Relaxed structures from a DFT study of gaseous SiMe2Cl2; name: dichlorodimethylsilane

They can include metastable forms and fragments. An ion may have rearranged or come apart. Learned potentials proposed many of the starting structures.

The cation of SiMe2Cl2 (2 C, 2 Cl, 6 H and 1 Si atoms, charge +1, doublet), relaxed in ωB97X-D3(BJ):
11
pbc="F F F"
Si 0.33 -0.563 0.53
C 0.541 -0.748 -1.282
H -0.425 -0.862 -1.778
H 1.091 0.097 -1.699
H 1.127 -1.662 -1.434
C -0.848 1.285 0.647
H -0.144 1.958 0.16
H -0.958 1.371 1.725
H -1.717 0.96 0.078
Cl 1.911 -0.023 1.601
Cl -0.908 -1.811 1.454

The anion of SiMe2Cl2 (2 C, 2 Cl, 6 H and 1 Si atoms, charge -1, doublet), relaxed in ωB97X-D3(BJ):
11
pbc="F F F"
Si 0.29 -0.48 0.651
C 0.999 -0.435 -1.106
H 0.233 -0.741 -1.823
H 1.348 0.575 -1.339
H 1.847 -1.119 -1.198
C -1.173 0.723 0.714
H -0.83 1.736 0.486
H -1.624 0.73 1.71
H -1.937 0.416 -0.005
Cl 1.842 0.988 1.572
Cl -0.994 -2.393 0.338
